Relaxed structures from a DFT study of interstitial O in GaAl7N8 (Cm)

They can include metastable forms and reference structures, such as a clean host or a free molecule. Learned potentials proposed many of the starting structures, and made any amorphous part.

A periodic cell (Al28Ga4N32O, charge -2), relaxed in r2SCAN:
65
Lattice="-5.0094 -6.2314 -5.3961 5.0094 -6.2314 5.3961 -5.0098 -6.2314 5.3975" pbc="T T T"
Al -4.941 -7.782 -2.708
N -4.326 -9.349 -1.85
Al -2.428 -9.348 -1.777
N -4.356 -6.236 -1.806
Al -2.468 -6.218 -1.786
Al -2.443 -3.117 -1.835
N -1.77 -3.116 -0.134
N -6.933 -12.445 -0.001
Al -5.035 -12.397 -0.045
N -6.978 -9.347 -0.047
Ga -5.022 -9.348 -0.04
Al -5.035 -6.301 -0.046
N -1.95 -6.195 0.027
Ga -0.002 -6.223 0.004
Ga -0.002 -0.011 0.003
N -1.933 -9.348 0.059
Al -0.04 -9.348 0.094
Al -7.522 -10.895 0.877
N -4.393 -10.916 0.904
Al -2.502 -10.93 0.919
N -4.393 -7.781 0.904
Al -2.502 -7.766 0.919
N 0.673 -4.642 0.904
N 0.673 -1.591 0.904
N 0.609 -10.885 0.958
N 0.609 -7.812 0.959
Al -2.543 -4.547 0.975
Al -4.957 -14.066 2.684
N -6.882 -14.013 2.719
N -6.884 -10.913 2.663
Al -4.988 -10.911 2.682
N -1.874 -10.893 2.713
Al 0.027 -10.917 2.733
Al -4.988 -7.785 2.681
N -1.874 -7.803 2.714
Al 0.027 -7.779 2.735
Al 0.069 -4.684 2.687
N -1.765 -13.915 2.763
N -1.764 -4.78 2.763
Al -2.546 -15.579 3.46
N -4.369 -12.467 3.549
N -4.369 -6.229 3.549
Al -2.47 -12.453 3.601
N -4.362 -9.348 3.556
Al -2.476 -9.348 3.594
N 0.659 -9.349 3.565
Al -2.469 -6.242 3.601
N 0.654 -6.228 3.591
Al 2.541 -6.247 3.611
N -4.536 -15.58 3.761
N -1.923 -12.483 5.395
Al -4.94 -9.348 5.365
N -1.937 -9.349 5.397
Ga 0.045 -9.348 5.438
N 3.059 -6.269 5.424
N 0.498 -11.063 6.245
N 0.499 -7.634 6.247
Al -2.513 -14.032 6.274
Al -2.445 -10.918 6.311
Al -2.445 -7.78 6.31
Al 2.466 -7.919 6.372
O 1.776 -9.349 7.21
N -1.874 -14.015 8.06
N -1.873 -10.915 8.115
Al 0.053 -10.862 8.078

A periodic cell (Al28Ga4N32O), relaxed in r2SCAN:
65
Lattice="-5.0094 -6.2314 -5.3961 5.0094 -6.2314 5.3961 -5.0098 -6.2314 5.3975" pbc="T T T"
Al -4.996 -7.799 -2.698
Al -2.512 -6.221 -1.853
Al -2.332 -9.268 -1.78
N -4.177 -9.218 -1.788
N -4.415 -6.212 -1.832
Al -2.487 -3.109 -1.831
N -1.957 -6.23 -0.053
N -1.95 -12.452 0.008
Ga -0.01 -12.456 0.022
N -6.977 -9.315 -0.004
Ga -5.008 -9.325 -0.042
N -1.857 -9.329 0.035
Al -5.019 -6.245 -0.041
N -1.902 -3.119 -0.015
Al -2.606 -4.68 0.767
Al -7.497 -10.889 0.879
N -4.397 -10.917 0.894
Al -2.5 -10.882 0.891
N 0.635 -10.86 0.907
Al -2.497 -7.775 0.893
N 0.618 -7.785 0.913
N -4.389 -7.74 0.914
N 0.693 -4.633 0.874
N 0.62 -1.592 0.916
N -2.402 -4.775 2.609
N -6.857 -13.965 2.65
Al -4.983 -13.967 2.669
N -1.906 -13.993 2.687
N -6.903 -10.894 2.675
Al -5.006 -10.889 2.676
N -1.892 -10.886 2.682
Al 0.008 -10.886 2.681
Al -5.023 -7.806 2.675
N -1.892 -7.792 2.69
Al 0.013 -7.758 2.686
Al 0.495 -4.603 2.716
O -1.153 -4.108 3.012
N -4.374 -12.427 3.541
N 0.631 -9.326 3.526
N -4.478 -15.522 3.6
Al -2.556 -15.528 3.595
Al -2.486 -12.44 3.569
N -4.416 -9.342 3.583
Al -2.514 -9.346 3.566
N -4.475 -6.258 3.561
Al -2.595 -6.322 3.615
Al 2.577 -6.254 3.599
N 0.674 -6.239 3.586
Al -4.985 -15.553 5.415
N -1.899 -12.47 5.364
Ga -5.009 -12.437 5.378
Al -4.995 -9.349 5.392
N -1.954 -9.313 5.359
Ga -0.012 -9.307 5.354
N -1.901 -6.217 5.359
Al 0.015 -6.207 5.358
Al -2.423 -10.896 6.241
Al -2.506 -13.997 6.291
N 0.525 -10.929 6.256
Al -2.495 -7.77 6.285
Al 2.516 -7.786 6.293
N 0.628 -7.735 6.286
N -1.894 -14.025 8.074
N -1.916 -10.889 8.084
Al 0.035 -10.886 8.084

A periodic cell (Al28Ga4N32O, charge +2), relaxed in r2SCAN:
65
Lattice="-5.0094 -6.2314 -5.3961 5.0094 -6.2314 5.3961 -5.0098 -6.2314 5.3975" pbc="T T T"
Al -4.984 -7.747 -2.682
Al -2.502 -6.229 -1.851
N -4.294 -9.25 -1.785
Al -2.413 -9.297 -1.767
N -4.397 -6.199 -1.794
Al -2.47 -3.092 -1.813
N -6.91 -12.457 0.013
N -1.949 -12.451 0.018
Al -4.991 -12.437 0.011
Ga -4.98 -9.318 0.029
N -1.865 -9.342 0.02
Al 0.024 -9.332 0.03
N -1.937 -6.263 -0.049
Al -5.02 -6.245 -0.013
N -1.903 -3.109 0.012
Al 0.012 -3.106 0.015
Ga -0.008 -12.44 0.058
N -6.939 -9.287 0.07
Al -2.616 -4.688 0.649
Al -7.499 -10.883 0.913
N -4.385 -10.916 0.929
Al -2.487 -10.883 0.918
N 0.635 -10.857 0.931
Al -2.484 -7.803 0.904
N 0.625 -7.794 0.931
N -4.372 -7.727 0.943
N 0.633 -4.627 0.933
N 0.619 -1.578 0.932
N -2.243 -5.156 2.43
N -6.866 -14.001 2.698
Al -4.983 -13.985 2.696
N -1.876 -13.945 2.711
N -6.899 -10.891 2.704
Al -5.002 -10.896 2.708
N -1.875 -10.886 2.702
Al 0.02 -10.876 2.709
N -1.878 -7.867 2.702
Al -5.01 -7.806 2.696
Al 0.022 -7.774 2.705
Al 0.345 -4.603 2.749
O -1.49 -4.201 3.034
N -4.377 -15.565 3.601
N -4.367 -12.442 3.567
Al -2.479 -12.402 3.599
Al -2.515 -9.39 3.597
N -4.415 -9.34 3.611
N 0.645 -9.321 3.565
N -4.429 -6.23 3.585
N 0.613 -6.215 3.606
Al 2.534 -6.226 3.625
Al -2.537 -15.309 3.742
Al -2.567 -6.485 3.709
Ga -4.992 -12.446 5.398
N -1.902 -12.445 5.405
N -1.962 -9.326 5.399
Ga -0.017 -9.289 5.374
Al -2.467 -10.891 6.297
N 0.543 -10.913 6.292
Al -2.495 -7.785 6.334
Al 2.515 -7.779 6.318
N 0.625 -7.737 6.316
Al -2.499 -13.964 6.351
N -1.885 -13.989 8.124
N -1.911 -10.886 8.116
Al 0.007 -10.886 8.102

A periodic cell (Al28Ga4N32O, charge -1, atomic moments summing to 0.8 μB), relaxed in r2SCAN:
65
Lattice="-5.0094 -6.2314 -5.3961 5.0094 -6.2314 5.3961 -5.0098 -6.2314 5.3975" pbc="T T T"
Al -4.938 -7.778 -2.696
N -4.34 -9.348 -1.842
Al -2.45 -9.348 -1.78
N -4.369 -6.221 -1.796
Al -2.482 -6.213 -1.79
Al -2.454 -3.117 -1.839
N -1.777 -3.117 -0.127
N -6.919 -12.457 0.004
Al -5.021 -12.426 -0.026
N -6.972 -9.348 -0.03
Ga -5.015 -9.348 -0.024
N -1.916 -9.348 0.039
Al -5.021 -6.271 -0.026
N -1.95 -6.209 0.018
Ga -0.001 -6.222 0.006
Ga -0.001 -0.011 0.006
Al -0.021 -9.348 0.054
Al -7.513 -10.903 0.884
N -4.39 -10.928 0.908
Al -2.498 -10.92 0.914
N 0.615 -10.88 0.936
N -4.389 -7.769 0.908
Al -2.498 -7.777 0.914
N 0.615 -7.817 0.937
Al -2.515 -4.602 0.942
N 0.659 -4.644 0.913
N 0.659 -1.59 0.913
N -6.905 -14.01 2.718
Al -5.005 -14.023 2.705
N -6.887 -10.913 2.669
Al -4.991 -10.905 2.686
N -1.878 -10.893 2.707
Al 0.021 -10.912 2.714
Al -4.991 -7.791 2.686
N -1.878 -7.803 2.707
Al 0.021 -7.785 2.714
Al 0.072 -4.687 2.7
N -1.772 -13.922 2.764
N -1.772 -4.774 2.763
Al -2.52 -15.579 3.52
N -4.373 -12.459 3.557
Al -2.472 -12.443 3.605
N -4.37 -9.348 3.562
Al -2.485 -9.348 3.586
N 0.651 -9.348 3.555
Al -2.472 -6.253 3.605
Al 2.527 -6.252 3.606
N -4.373 -6.238 3.556
N 0.64 -6.245 3.601
N -4.511 -15.58 3.683
N -1.91 -12.471 5.4
Al -4.938 -9.348 5.37
N -1.953 -9.348 5.393
Ga 0.004 -9.348 5.397
N 3.059 -6.256 5.414
Al -2.504 -14.024 6.281
N 0.528 -11.004 6.283
Al -2.465 -10.915 6.309
Al 2.495 -7.863 6.338
Al -2.465 -7.782 6.309
N 0.528 -7.693 6.283
O 1.915 -9.348 7.204
N -1.878 -14.015 8.066
N -1.895 -10.918 8.114
Al 0.004 -10.905 8.101

A periodic cell (Al28Ga4N32O, charge +1, atomic moments summing to 0.7 μB), relaxed in r2SCAN:
65
Lattice="-5.0094 -6.2314 -5.3961 5.0094 -6.2314 5.3961 -5.0098 -6.2314 5.3975" pbc="T T T"
Al -4.982 -7.754 -2.681
Al -2.502 -6.236 -1.852
Al -2.398 -9.293 -1.767
N -4.265 -9.237 -1.776
N -4.401 -6.2 -1.797
Al -2.481 -3.096 -1.809
N -1.947 -6.271 -0.067
N -6.91 -12.453 0.003
N -1.958 -12.452 0.027
Al -4.996 -12.439 0.003
Ga -0.017 -12.446 0.047
Ga -4.987 -9.315 0.026
N -1.86 -9.342 0.026
Al 0.028 -9.335 0.029
Ga 0.005 -6.211 0.007
N -1.903 -3.112 0.011
Al 0.009 -3.107 0.019
N -6.947 -9.285 0.08
Al -2.61 -4.703 0.667
Al -7.498 -10.887 0.911
N -4.39 -10.918 0.927
Al -2.493 -10.886 0.916
N 0.636 -10.858 0.933
Al -2.487 -7.795 0.906
N 0.618 -7.795 0.933
N -4.377 -7.727 0.948
N 0.641 -4.625 0.932
N 0.621 -1.582 0.937
N -2.209 -5.117 2.441
N -6.858 -14.002 2.683
Al -4.977 -13.991 2.693
N -1.878 -13.942 2.711
N -6.902 -10.894 2.703
Al -5.007 -10.898 2.706
N -1.88 -10.887 2.7
Al 0.016 -10.876 2.709
N -1.888 -7.862 2.704
Al -5.022 -7.802 2.707
Al 0.009 -7.769 2.709
Al 0.344 -4.59 2.756
O -1.419 -4.158 3.042
N -4.373 -15.572 3.6
N -4.371 -12.444 3.568
Al -2.484 -12.404 3.602
Al -2.522 -9.383 3.596
N -4.423 -9.346 3.612
N 0.64 -9.321 3.561
N -4.445 -6.249 3.592
N 0.622 -6.214 3.606
Al 2.538 -6.228 3.628
Al -2.522 -15.329 3.74
Al -2.589 -6.454 3.685
N -1.906 -12.45 5.404
Al -0.012 -12.473 5.386
N -1.967 -9.325 5.391
Ga -0.023 -9.302 5.38
Al -2.462 -10.889 6.296
N 0.546 -10.92 6.286
Al -2.495 -7.783 6.319
Al 2.512 -7.781 6.316
N 0.626 -7.737 6.315
Al -2.506 -13.966 6.356
N -1.894 -13.997 8.125
N -1.902 -10.886 8.116
Al 0.023 -10.906 8.099

A periodic cell (Al28Ga4N32O, charge +2), relaxed in r2SCAN:
65
Lattice="-5.0094 -6.2314 -5.3961 5.0094 -6.2314 5.3961 -5.0098 -6.2314 5.3975" pbc="T T T"
Al -5 -7.773 -2.693
N -4.386 -9.329 -1.833
Al -2.486 -9.322 -1.796
N -4.365 -6.215 -1.848
Al -2.458 -6.224 -1.836
Al -2.503 -3.138 -1.753
N -6.903 -12.453 -0.006
N -1.962 -12.449 -0.006
N -6.959 -9.401 -0.009
Ga -4.989 -9.36 0.004
N -1.87 -9.335 -0.025
Al -4.636 -6.31 -0.014
N -1.98 -6.228 -0.002
N -1.917 -3.111 0.023
Al -0.027 -3.082 -0.004
Al -7.503 -10.95 0.91
N -4.384 -10.946 0.922
Al -2.495 -10.866 0.853
N 0.627 -10.854 0.906
Al -2.406 -7.816 0.931
N 0.625 -7.805 0.923
Al -2.47 -4.654 0.928
N 0.526 -4.599 0.95
N 0.601 -1.569 0.916
N -4.287 -7.841 0.98
N -1.887 -10.838 2.632
N -6.91 -14.015 2.683
Al -5.018 -14.031 2.68
N -1.901 -13.99 2.711
N -6.908 -10.888 2.695
Al -5.017 -10.871 2.687
Al 0.018 -10.883 2.687
Al -4.981 -7.794 2.722
N -1.876 -7.768 2.723
Al 0.011 -7.773 2.721
N -1.922 -4.652 2.719
Al -0.03 -4.657 2.738
Al -2.586 -12.386 3.347
N -4.436 -12.452 3.531
N -4.418 -15.573 3.577
Al -2.525 -15.557 3.59
N -4.412 -9.351 3.616
Al -2.511 -9.318 3.583
N 0.62 -9.339 3.56
N -4.394 -6.222 3.553
Al -2.494 -6.216 3.603
N 0.594 -6.214 3.599
Al 2.497 -6.223 3.589
O -2.251 -11.934 5.143
Ga -5.012 -18.674 5.387
Al -4.987 -15.572 5.372
Ga -5.003 -12.439 5.398
N -1.97 -9.277 5.389
Ga -0.01 -9.348 5.393
Al 0.012 -6.235 5.399
N -1.47 -12.994 5.545
N 0.617 -10.946 6.306
N 0.618 -7.762 6.311
Al 2.504 -7.785 6.287
Al -2.507 -7.731 6.296
Al -2.642 -10.657 6.4
Al -2.541 -14.245 6.452
N -1.908 -10.9 8.08
Al 0.003 -10.906 8.085
N -1.878 -14.043 8.172

A periodic cell (Al28Ga4N32O, charge +2), relaxed in r2SCAN:
65
Lattice="-5.0094 -6.2314 -5.3961 5.0094 -6.2314 5.3961 -5.0098 -6.2314 5.3975" pbc="T T T"
Al -5.006 -7.816 -2.708
Al -2.563 -6.246 -2.122
N -4.38 -9.35 -1.84
Al -2.496 -9.346 -1.803
N -4.401 -6.24 -1.799
Al -2.495 -3.133 -1.796
O -1.584 -6.102 -0.569
N -6.917 -12.471 0.016
Ga -5.034 -9.386 -0.027
N -6.969 -9.33 0.009
N -1.918 -9.34 0.007
Al -0.009 -9.341 0.002
Al -5.021 -6.245 0.003
N -1.917 -3.127 0.019
Al -0.007 -3.129 0.005
N -2.259 -6.229 0.568
Al -7.529 -10.894 0.851
N -4.388 -10.942 0.904
Al -2.501 -10.929 0.892
N 0.603 -10.872 0.909
N -4.475 -7.789 0.94
N 0.616 -7.824 0.926
N 0.624 -4.639 0.937
N 0.609 -1.6 0.91
Al -2.624 -8.004 1.065
Al -2.585 -4.462 1.107
N -6.905 -14.06 2.636
N -6.908 -10.884 2.629
Al -5.006 -14.041 2.671
N -1.887 -14.033 2.687
Al -5.006 -10.899 2.667
N -1.887 -10.902 2.684
Al 0.003 -10.892 2.688
Al -5.037 -7.797 2.748
Al 0.005 -7.791 2.71
Al 0.007 -4.677 2.721
N -1.901 -7.822 2.769
N -1.893 -4.628 2.806
N -4.335 -12.47 3.483
Al -2.43 -12.466 3.55
N 0.627 -9.354 3.549
N -4.427 -15.572 3.601
Al -2.527 -15.531 3.637
N -4.426 -9.369 3.605
Al -2.524 -9.397 3.621
N -4.381 -6.242 3.562
Al -2.493 -6.231 3.626
N 0.583 -6.237 3.596
Al 2.485 -6.239 3.603
Ga -4.605 -12.459 5.355
N -1.94 -12.465 5.398
N -1.948 -9.374 5.393
Ga -0.009 -9.327 5.362
Al 0.002 -6.24 5.396
N 3.058 -6.234 5.388
Ga 5.003 -6.237 5.395
Al -2.475 -14.04 6.342
Al -2.472 -10.892 6.339
N 0.565 -10.934 6.333
Al -2.51 -7.817 6.253
N 0.622 -7.771 6.302
Al 2.51 -7.77 6.29
N -1.911 -14.025 8.127
N -1.903 -10.915 8.122
Al -0.02 -10.918 8.148

A periodic cell (Al28Ga4N32O, charge +1, atomic moments summing to 0.7 μB), relaxed in r2SCAN:
65
Lattice="-5.0094 -6.2314 -5.3961 5.0094 -6.2314 5.3961 -5.0098 -6.2314 5.3975" pbc="T T T"
Al -4.995 -7.776 -2.716
Al -2.488 -9.351 -2.077
Al -7.454 -9.349 -1.873
N -4.347 -9.348 -1.838
N -4.415 -6.235 -1.814
Al -2.522 -6.244 -1.817
O -1.422 -9.363 -0.569
N -1.973 -12.448 -0.006
Ga -0.016 -12.445 -0.009
N -7.007 -9.348 -0.022
Ga -5.019 -9.348 0.004
Ga -0.014 -6.251 -0.01
N -1.971 -6.248 -0.007
N -1.901 -3.118 -0.017
N -2.294 -9.347 0.5
N -4.493 -10.97 0.94
Al -7.484 -10.926 0.922
N 0.631 -10.876 0.915
N 0.628 -7.824 0.913
N -4.492 -7.727 0.94
Al -2.497 -4.654 0.882
N 0.606 -4.649 0.898
N 0.606 -1.585 0.898
Al -2.641 -11.094 1.063
Al -2.64 -7.601 1.062
N -6.898 -13.987 2.622
Al -4.988 -14.018 2.653
N -1.872 -14.016 2.669
N -6.931 -10.909 2.72
Al -5.05 -10.916 2.732
Al -0.003 -10.907 2.69
Al -5.049 -7.783 2.732
Al 0 -7.793 2.69
N -1.87 -4.682 2.671
Al 0.016 -4.689 2.68
N -1.907 -10.934 2.755
N -1.905 -7.763 2.756
N -4.316 -15.581 3.479
N 0.603 -9.35 3.541
N -4.394 -12.48 3.551
Al -2.497 -12.502 3.613
N -4.427 -9.35 3.583
Al -2.525 -9.348 3.597
Al 2.494 -9.348 3.593
N -4.394 -6.22 3.552
Al -2.498 -6.196 3.614
N 0.594 -6.231 3.582
Al 2.487 -6.223 3.579
Al -4.653 -15.583 5.304
N -1.913 -12.477 5.383
Al -0.025 -12.446 5.367
Al -5.009 -9.348 5.385
N -1.966 -9.348 5.386
Ga -0.012 -9.349 5.377
Al -0.025 -6.252 5.367
N -1.913 -6.22 5.385
Al -2.516 -10.929 6.241
Al -2.517 -7.768 6.242
Al -2.476 -14.001 6.317
N 0.624 -10.942 6.277
N 0.622 -7.756 6.277
Al 2.511 -7.812 6.275
N -1.888 -10.944 8.015
Al 0.022 -10.914 8.049
N -1.921 -14.019 8.114

A periodic cell (Al28Ga4N32O), relaxed in r2SCAN:
65
Lattice="-5.0094 -6.2314 -5.3961 5.0094 -6.2314 5.3961 -5.0098 -6.2314 5.3975" pbc="T T T"
Al -4.99 -7.764 -2.726
Al -7.416 -9.346 -1.859
N -4.449 -9.344 -1.888
Al -2.564 -9.325 -1.923
N -4.384 -6.236 -1.797
Al -2.481 -6.236 -1.804
Al -2.459 -3.121 -1.8
N -2.38 -9.233 -0.077
Ga -9.991 -12.44 0.011
N -6.973 -9.356 -0.004
Ga -4.96 -9.358 -0.003
N -1.928 -6.217 -0.003
N -1.868 -3.113 -0.002
O -1.116 -9.89 0.296
Al -7.328 -10.977 0.94
N -4.43 -10.977 0.936
Al -2.515 -10.929 0.916
N 0.727 -7.796 0.93
N -4.462 -7.724 0.936
Al -2.581 -7.691 0.937
Al -2.473 -4.657 0.892
N 0.647 -4.652 0.904
N 0.648 -1.597 0.903
N 0.852 -10.994 0.986
N -6.876 -14.01 2.667
Al -4.969 -14.034 2.695
N -1.862 -14.004 2.678
N -6.834 -10.913 2.75
Al -4.958 -10.918 2.732
N -1.878 -10.92 2.706
Al 0.044 -10.913 2.672
Al -4.989 -7.781 2.733
N -1.869 -7.797 2.672
Al 0.04 -7.803 2.673
N -1.865 -4.692 2.678
Al 0.021 -4.699 2.671
N 0.653 -9.354 3.542
N -4.306 -15.574 3.561
N -4.352 -12.486 3.561
Al -2.464 -12.469 3.596
Al -2.472 -9.355 3.576
N -4.372 -9.344 3.593
N -4.354 -6.219 3.563
Al -2.456 -6.235 3.59
N 0.631 -6.24 3.575
Al 2.529 -6.221 3.593
Al -4.461 -15.639 5.42
Ga -4.981 -12.488 5.393
N -1.868 -12.444 5.387
Al 0.018 -12.434 5.384
Al -4.971 -9.353 5.392
Ga 0.024 -9.352 5.382
N -1.929 -9.349 5.38
N -1.825 -6.27 5.361
Al 0.057 -6.268 5.375
N 3.07 -6.243 5.39
Al -2.394 -13.981 6.323
Al -2.474 -10.905 6.284
N 0.644 -10.932 6.318
Al -2.47 -7.784 6.27
N 0.653 -7.776 6.312
Al 2.538 -7.797 6.288
N -1.863 -14.013 8.125
N -1.87 -10.892 8.092
Al 0.039 -10.89 8.105

A periodic cell (Al28Ga4N32O), relaxed in r2SCAN:
65
Lattice="-5.0094 -6.2314 -5.3961 5.0094 -6.2314 5.3961 -5.0098 -6.2314 5.3975" pbc="T T T"
Al -5.005 -7.767 -2.732
Al -7.397 -9.349 -1.892
N -4.463 -9.349 -1.891
Al -2.546 -9.349 -1.844
Al -2.528 -6.252 -1.805
N -4.425 -6.231 -1.806
O -1.165 -9.352 -0.61
N -1.979 -12.441 0.001
Ga -0.02 -12.431 -0.001
N -7.025 -9.349 -0.013
Ga -5.009 -9.349 -0.018
N -1.978 -6.256 0.001
Ga -0.02 -6.266 -0.004
N -1.917 -3.117 0.001
Al -0.01 -3.118 -0.006
N -2.433 -9.348 0.132
N -4.511 -10.967 0.946
Al -7.449 -10.949 0.936
N 0.681 -10.898 0.945
N 0.68 -7.8 0.944
N -4.511 -7.732 0.947
Al -2.515 -4.674 0.891
N 0.6 -4.654 0.888
N 0.6 -1.582 0.888
Al -2.629 -10.985 0.979
Al -2.629 -7.712 0.979
N -6.935 -14.017 2.668
Al -5.013 -14.047 2.69
N -1.873 -13.987 2.664
N -6.923 -10.913 2.741
Al -5.042 -10.919 2.738
N -1.914 -10.915 2.711
Al -0.006 -10.904 2.689
Al -5.043 -7.78 2.738
N -1.914 -7.782 2.711
Al -0.006 -7.795 2.689
N -1.873 -4.711 2.664
Al 0.004 -4.7 2.664
N -4.233 -15.581 3.455
N 0.6 -9.349 3.55
N -4.402 -12.485 3.555
Al -2.505 -12.478 3.598
N -4.428 -9.349 3.592
Al -2.525 -9.349 3.585
Al 2.491 -9.349 3.604
N -4.403 -6.213 3.557
Al -2.505 -6.22 3.598
N 0.584 -6.236 3.589
Al 2.481 -6.214 3.591
Al -4.505 -15.58 5.328
N -1.914 -12.452 5.383
Al -0.026 -12.444 5.379
N -1.974 -9.349 5.382
Ga -0.02 -9.349 5.391
Al -0.025 -6.254 5.378
N -1.913 -6.246 5.382
Al -2.441 -13.981 6.333
Al -2.522 -10.908 6.278
N 0.604 -10.942 6.3
Al -2.522 -7.79 6.278
N 0.604 -7.756 6.299
Al 2.495 -7.792 6.287
N -1.914 -14.016 8.137
N -1.926 -10.913 8.064
Al -0.004 -10.883 8.087

A periodic cell (Al28Ga4N32O, charge +2), relaxed in r2SCAN:
65
Lattice="-5.0094 -6.2314 -5.3961 5.0094 -6.2314 5.3961 -5.0098 -6.2314 5.3975" pbc="T T T"
Al -5.002 -7.777 -2.723
Al -2.527 -9.348 -2.106
Al -7.457 -9.349 -1.871
N -4.372 -9.349 -1.843
N -4.419 -6.236 -1.823
Al -2.523 -6.244 -1.817
Al -2.505 -3.117 -1.803
O -1.479 -9.356 -0.548
N -7.013 -9.349 -0.025
Ga -5.03 -9.349 -0.007
Ga -0.016 -6.252 -0.012
N -1.973 -6.245 -0.012
N -1.893 -3.117 -0.023
N -2.277 -9.348 0.549
N -4.49 -10.961 0.934
Al -7.485 -10.926 0.922
N 0.629 -10.88 0.913
N 0.629 -7.82 0.913
N -4.492 -7.737 0.934
N 0.608 -4.652 0.895
Al -2.494 -4.649 0.873
N 0.608 -1.583 0.896
Al -2.628 -11.113 1.073
Al -2.63 -7.584 1.071
N -6.902 -13.986 2.625
Al -4.994 -14.011 2.652
N -1.883 -14.017 2.665
N -6.928 -10.911 2.715
Al -5.043 -10.91 2.739
Al 0.012 -10.905 2.687
Al -5.044 -7.788 2.739
Al 0.012 -7.794 2.686
N -1.883 -4.681 2.665
Al 0.007 -4.689 2.673
N -1.893 -10.936 2.773
N -1.893 -7.763 2.77
N -4.341 -15.58 3.485
N -4.395 -12.476 3.549
N 0.608 -9.349 3.541
N -4.395 -6.222 3.548
Al -2.504 -12.514 3.618
N -4.417 -9.349 3.584
Al -2.518 -9.35 3.601
Al -2.504 -6.184 3.616
N 0.591 -6.23 3.573
Al 2.487 -6.222 3.579
Al -4.636 -15.582 5.317
N -1.902 -12.48 5.387
Al -0.013 -12.437 5.356
Al -5.002 -9.349 5.385
N -1.965 -9.348 5.394
Ga -0.004 -9.349 5.378
Al -0.012 -6.261 5.355
N -1.902 -6.218 5.386
N 3.036 -6.22 5.385
Ga 4.993 -6.216 5.384
Al -2.513 -10.932 6.239
Al -2.513 -7.765 6.239
Al -2.476 -14.004 6.319
N 0.627 -10.942 6.28
N 0.627 -7.755 6.28
Al 2.515 -7.817 6.269
N -1.893 -10.942 8.021
Al 0.015 -10.918 8.048
N -1.919 -14.018 8.112

A periodic cell (Al28Ga4N32O, charge -1, atomic moments summing to 0.8 μB), relaxed in r2SCAN:
65
Lattice="-5.0094 -6.2314 -5.3961 5.0094 -6.2314 5.3961 -5.0098 -6.2314 5.3975" pbc="T T T"
Al -5.012 -7.774 -2.736
N -4.456 -9.337 -1.922
Al -7.393 -9.371 -1.849
N -4.428 -6.224 -1.83
Al -2.529 -6.24 -1.822
Al -2.493 -9.306 -1.732
O -1.152 -8.523 -0.512
N -6.946 -9.351 -0.006
Ga -4.904 -9.376 -0.003
Ga -0.044 -6.292 0.02
N -2.008 -6.187 -0.01
N -1.911 -3.127 -0.002
N -2.779 -9.585 0.116
Al -2.506 -7.855 0.804
Al -7.468 -10.928 0.89
N 0.623 -10.851 0.894
N -4.466 -7.703 0.932
Al -2.524 -4.666 0.897
N 0.617 -4.66 0.895
N 0.583 -1.583 0.876
N -4.566 -11.07 0.99
Al -2.655 -11.11 1.017
N 0.783 -7.764 0.989
N -6.966 -13.998 2.611
N -1.883 -7.828 2.629
Al -5.053 -14.07 2.744
N -1.89 -14.005 2.684
N -1.909 -10.953 2.723
N -6.952 -10.902 2.71
Al -0.008 -10.901 2.672
Al -5.002 -7.792 2.706
Al 0.025 -7.794 2.683
N -1.866 -4.715 2.662
Al 0.017 -4.689 2.67
Al -5.069 -10.947 2.758
N -4.242 -15.624 3.491
Al -2.521 -9.368 3.547
Al -2.489 -6.261 3.532
N -4.381 -6.236 3.546
N -4.404 -12.501 3.583
Al -2.508 -12.496 3.634
N -4.424 -9.369 3.582
N 0.606 -9.353 3.553
Al 2.5 -9.343 3.601
N 0.591 -6.237 3.606
Al 2.494 -6.212 3.609
Al -4.641 -15.492 5.33
N -1.948 -6.259 5.338
N -1.882 -12.434 5.403
Al 0.008 -12.443 5.375
Al -5.015 -9.363 5.389
N -1.985 -9.353 5.357
Ga -0.034 -9.353 5.391
Al -0.059 -6.3 5.384
N 3.039 -6.284 5.407
Al -2.369 -13.992 6.335
Al -2.504 -10.898 6.311
N 0.599 -10.928 6.3
Al -2.546 -7.795 6.251
N 0.589 -7.785 6.33
Al 2.483 -7.834 6.307
N -1.885 -10.879 8.125
Al 0.024 -10.907 8.085
N -1.875 -14.01 8.152
Ga -0.018 -12.442 10.771

A periodic cell (Al28Ga4N32O, charge +1, atomic moments summing to 0.7 μB), relaxed in r2SCAN:
65
Lattice="-5.0094 -6.2314 -5.3961 5.0094 -6.2314 5.3961 -5.0098 -6.2314 5.3975" pbc="T T T"
Al -4.993 -7.771 -2.722
Al -2.568 -9.306 -2.053
N -4.43 -9.355 -1.887
Al -7.444 -9.358 -1.833
N -4.369 -6.255 -1.786
Al -2.467 -6.225 -1.817
Al -2.448 -3.123 -1.803
N -2.22 -8.92 -0.259
N -6.95 -9.363 0.001
Ga -4.961 -9.335 -0.013
N -1.92 -6.168 -0.014
N -1.854 -3.124 -0.01
O -1.368 -9.863 0.281
Al -7.383 -10.96 0.928
N -4.323 -10.931 0.913
N 0.681 -7.829 0.921
N -4.443 -7.726 0.945
N 0.656 -4.662 0.911
Al -2.476 -4.633 0.896
N 0.665 -1.613 0.913
Al -2.47 -11.133 1.038
N 0.771 -10.978 0.975
Al -2.586 -7.576 0.986
N -6.862 -13.977 2.628
Al -4.962 -14.029 2.695
N -1.869 -14.024 2.691
N -6.832 -10.908 2.715
Al -4.951 -10.906 2.716
Al 0.068 -10.93 2.717
Al -4.994 -7.791 2.736
N -1.865 -7.798 2.686
Al 0.044 -7.808 2.688
N -1.872 -4.688 2.682
Al 0.015 -4.707 2.672
N -1.842 -10.952 2.764
N 0.664 -9.359 3.55
N -4.35 -15.584 3.591
N -4.349 -12.477 3.555
Al -2.463 -12.503 3.635
Al -2.471 -9.361 3.584
N -4.367 -9.349 3.595
N -4.346 -6.23 3.559
Al -2.449 -6.228 3.6
N 0.632 -6.242 3.578
Al 2.528 -6.233 3.592
Al -4.596 -15.658 5.431
Ga -4.978 -12.484 5.392
N -1.871 -12.472 5.41
Al 0.015 -12.438 5.391
Al -4.96 -9.367 5.394
N -1.922 -9.356 5.383
Ga 0.028 -9.346 5.386
Ga -4.961 -6.257 5.397
N 3.1 -6.304 5.388
N -1.818 -6.242 5.368
Al 0.071 -6.249 5.377
Al -2.457 -7.774 6.243
Al -2.425 -14.011 6.328
Al -2.468 -10.921 6.28
N 0.643 -10.931 6.32
N 0.661 -7.766 6.315
Al 2.544 -7.843 6.294
N -1.868 -14.018 8.118
N -1.87 -10.903 8.093
Al 0.038 -10.904 8.102
